Relaxed point defects in GeCu2S3 (Cc)

Each is one defect in a periodic cell, named by the atoms that it adds and removes. Nearby atoms may have rearranged, and its site needn't be the most stable one. Unless it was free, the lattice is the bulk crystal's, which may come from another functional.

Ge in place of one Cu atom (Cu15Ge9S24, charge +2, atomic moments summing to 0.8 μB), loosely relaxed in r2SCAN+rVV10:
48
Lattice="-5.2524 5.5838 6.0966 -5.2524 -5.5838 6.0966 7.5407 5.5838 6.0159" pbc="T T T"
Cu -1.029 2.764 3.011
Ge -0.985 -0.986 3.213
S -2.09 0.937 3.849
S 1.111 2.786 3.764
Cu -2.089 -2.785 6.04
Cu 1.117 2.821 6.028
Cu 4.232 4.638 5.972
Cu -2.093 4.663 6.036
Ge -5.182 -4.537 6.17
Ge -1.941 0.881 6.169
S 0.166 0.936 6.8
S 3.264 2.795 6.791
S 0.062 4.651 6.825
S -3.137 -0.956 6.863
S -2.977 2.763 6.871
S 6.31 4.852 6.887
Cu 3.322 6.447 9.009
Cu -6.301 0.941 9.15
Cu 0.077 0.925 9.07
Cu -3.094 2.776 9.133
Cu 3.286 2.78 9.055
Cu -3.131 6.517 9.094
Ge -3.034 -1 9.22
Ge 0.155 4.59 9.17
S 2.278 8.336 9.638
S -0.898 -0.953 9.813
S 2.23 0.938 9.842
S -0.936 2.784 9.829
S 2.281 4.638 9.809
S -7.278 -0.957 9.86
S -4.145 0.918 9.897
S -7.358 2.787 9.872
S -4.099 4.64 9.853
S -0.97 6.514 9.853
Ge 2.328 8.417 12.041
Cu -0.928 2.81 12.088
Cu -4.143 4.63 12.131
Cu 2.253 4.64 12.083
Ge -4.085 0.988 12.242
Ge -0.948 6.576 12.174
S -1.95 0.953 12.84
S -8.331 0.935 12.915
S -5.19 2.792 12.878
S 1.214 2.805 12.861
S -1.982 4.634 12.891
S 1.221 6.465 12.877
Cu -5.172 2.764 15.137
Ge -1.847 4.669 15.221

One Cu vacancy (Cu31Ge16S48, charge -1), relaxed in r2SCAN+rVV10:
95
Lattice="12.7931 0 -0.0807 -4.1083 0 12.1528 6.3965 -11.1676 -0.0403" pbc="T T T"
Ge 12.851 -10.189 0.008
Cu 6.361 -2.825 -0.033
Ge 6.426 -10.151 0.075
Ge 3.309 -4.597 0.075
Ge 9.638 -4.64 0.059
S 14.981 -10.211 0.628
S 11.712 -8.403 0.648
S 5.402 -4.747 0.641
S 8.564 -10.225 0.666
S 5.398 -8.333 0.663
S 8.442 -6.473 0.725
S 14.919 -6.497 0.681
S 11.775 -4.645 0.651
S 2.136 -2.825 0.707
S 8.535 -2.821 0.673
S 5.322 -0.935 0.741
S 11.716 -0.927 0.701
Cu 8.525 -10.219 2.937
Cu 14.931 -10.224 2.9
Cu 5.367 -8.401 2.911
Cu 11.761 -8.403 2.907
Cu 5.335 -4.65 2.899
Cu 11.731 -4.643 2.922
Cu 8.558 -2.826 2.933
Ge 8.643 -6.555 3.018
Ge 15.026 -6.558 3.011
Cu 2.172 -2.821 2.967
Ge 11.823 -0.978 3.036
Ge 5.428 -0.979 3.081
S 10.678 -10.245 3.737
S 17.085 -10.236 3.692
S 7.512 -8.333 3.706
S 13.902 -8.347 3.674
S 4.355 -6.531 3.726
S 10.752 -6.531 3.694
S 13.883 -4.659 3.721
S 4.318 -2.779 3.729
S 10.702 -2.767 3.699
S 1.153 -0.948 3.748
S 7.552 -0.946 3.711
S 7.478 -4.672 3.751
Cu 13.917 -8.342 5.935
Cu 7.516 -8.344 5.965
Cu 4.296 -6.53 5.996
Cu 10.7 -6.532 5.964
Cu 4.315 -2.774 5.99
Cu 10.72 -2.764 5.958
Cu 1.107 -0.947 6.023
Cu 7.506 -0.943 5.986
Ge 4.391 -10.186 6.119
Ge 10.789 -10.192 6.08
Ge 1.196 -4.616 6.148
Ge 7.589 -4.608 6.09
S 6.516 -10.223 6.75
S 12.912 -10.221 6.712
S 9.665 -8.404 6.735
S 9.711 -4.642 6.728
S 3.269 -8.401 6.793
S 6.447 -6.505 6.799
S 12.846 -6.503 6.768
S 3.315 -4.644 6.793
S 0.077 -2.821 6.801
S 6.468 -2.82 6.753
S 3.255 -0.926 6.822
S 9.653 -0.919 6.786
Cu 6.468 -10.215 9.026
Cu 12.872 -10.216 8.992
Cu 9.715 -8.403 8.997
Cu 9.676 -4.648 9.002
Cu 6.496 -2.832 9.019
Cu 3.272 -8.361 9.06
Ge 6.56 -6.559 9.149
Ge 13.012 -6.56 9.125
Cu 3.249 -4.686 9.079
Cu 0.107 -2.83 9.069
Ge 9.762 -0.967 9.134
Ge 3.365 -0.986 9.171
S 8.625 -10.243 9.816
S 15.022 -10.242 9.791
S 5.436 -8.343 9.809
S 11.853 -8.339 9.766
S 8.688 -6.535 9.767
S 11.822 -4.675 9.803
S 2.25 -2.775 9.838
S 8.645 -2.771 9.767
S -0.901 -0.947 9.827
S 5.494 -0.948 9.786
S 2.273 -6.534 9.909
S 5.417 -4.669 9.859
Cu 11.928 -8.341 12.046
Cu 8.661 -6.535 12.042
Cu 8.668 -2.771 12.027
Cu 5.424 -8.307 12.087
Cu -0.936 -0.946 12.107
Cu 5.46 -0.941 12.065
